Relaxed structures from a DFT study of the aqueous cleavage of the Ge-O bond of Ge(OH)3-OH by HCl; 3 further explicit waters, its parts already together

They can include metastable forms and fragments. Learned potentials proposed many of the starting structures.

The reactants' complex (1 Cl, 1 Ge, 11 H and 7 O atoms, singlet), relaxed in B3LYP-D4 in a continuum of water:
20
pbc="F F F"
O 0.346 0.618 3.689
Ge 0.027 0.339 1.973
O 0.515 1.856 1.217
O -1.658 -0.122 1.725
O 0.989 -1.056 1.353
Cl -0.493 2.303 -1.71
O -1.934 -0.349 -1.013
O 1.52 0.07 -2.527
O 0.304 -1.645 -1.098
H 0.232 -0.181 4.229
H 0.189 1.962 0.287
H -1.869 -0.233 0.766
H 1.949 -0.928 1.447
H -1.628 0.54 -1.332
H -0.636 -1.251 -1.115
H -2.726 -0.576 -1.526
H 0.972 0.868 -2.318
H 2.412 0.278 -2.206
H 0.863 -1 -1.691
H 0.626 -1.495 -0.148

The products' complex (1 Cl, 1 Ge, 11 H and 7 O atoms, singlet), relaxed in B3LYP-D4 in a continuum of water:
20
pbc="F F F"
O 2.052 -1.288 -0.209
Ge 0.323 -0.97 -0.334
O -0.082 0.746 -0.524
O -0.231 -1.883 -1.725
O -2.772 1.08 -1.037
Cl -0.67 -1.678 1.482
O 3.08 0.192 1.858
O 1.112 2.115 1.43
O -2.825 -1.403 -2.187
H 2.47 -0.785 0.536
H 0.317 1.303 0.21
H -1.207 -1.745 -1.906
H -2.908 -0.5 -1.785
H 1.822 1.48 1.681
H 3.073 -0.27 2.712
H 3.992 0.504 1.748
H -2.897 1.8 -1.673
H 0.558 2.202 2.221
H -3.402 -1.972 -1.655
H -1.805 1.071 -0.843

An intermediate (1 Cl, 1 Ge, 11 H and 7 O atoms, singlet), relaxed in B3LYP-D4 in a continuum of water:
20
pbc="F F F"
O -1.904 -1.011 -1.69
Ge -0.194 -0.612 -1.332
O 0.582 -1.371 0.111
O -0.904 0.798 -0.169
O 0.671 0.7 -2.191
Cl 0.631 -2.283 -2.779
O -2.384 -0.071 1.824
O 2.454 0.198 1.413
O 0.873 2.343 0.93
H -1.959 -1.775 -2.286
H 1.015 -2.205 -0.134
H -1.482 0.462 0.583
H 1.206 0.341 -2.917
H -0.215 1.429 0.233
H -3.333 -0.033 1.626
H -2.205 -1.011 1.991
H 1.807 -0.42 0.996
H 1.55 1.652 1.155
H 1.303 2.929 0.289
H 2.488 -0.062 2.346

An intermediate (1 Cl, 1 Ge, 11 H and 7 O atoms, singlet), relaxed in B3LYP-D4 in a continuum of water:
20
pbc="F F F"
O -1.548 -0.861 0.533
Ge -0.166 -0.224 1.512
O -0.5 0.478 3.131
O -0.17 1.437 0.686
O 1.52 -0.517 0.94
Cl -0.055 -2.463 2.602
O -1.636 -0.455 -2.162
O 2.326 0.032 -1.609
O 0.14 1.365 -1.816
H -1.749 -1.775 0.795
H -0.574 -0.23 3.791
H -0.926 1.979 0.961
H 1.82 -1.392 1.237
H -0.01 1.477 -0.788
H -1.696 -0.656 -1.193
H -2.513 -0.13 -2.417
H 3.132 0.571 -1.592
H 2.136 -0.194 -0.664
H 1.041 0.881 -1.865
H -0.573 0.678 -2.082

An intermediate (1 Cl, 1 Ge, 11 H and 7 O atoms, singlet), relaxed in B3LYP-D4 in a continuum of water:
20
pbc="F F F"
O 0.948 -0.505 -1.041
Ge 0.306 1.171 -0.836
O 0.878 2.153 0.548
O -1.063 1.69 -1.868
O -1.051 0.469 0.391
Cl 1.918 2.073 -2.304
O -0.149 -0.536 2.613
O 1.915 -1.668 1.276
O -2.607 -1.386 -0.636
H 1.658 -0.518 -1.704
H 1.646 2.689 0.293
H -0.739 2.11 -2.681
H -1.649 -0.235 -0.009
H -0.707 0.11 1.278
H 0.187 0.142 3.219
H 0.655 -0.992 2.25
H 1.603 -1.315 0.409
H 1.854 -2.632 1.195
H -3.424 -1.005 -0.998
H -2.178 -1.814 -1.395
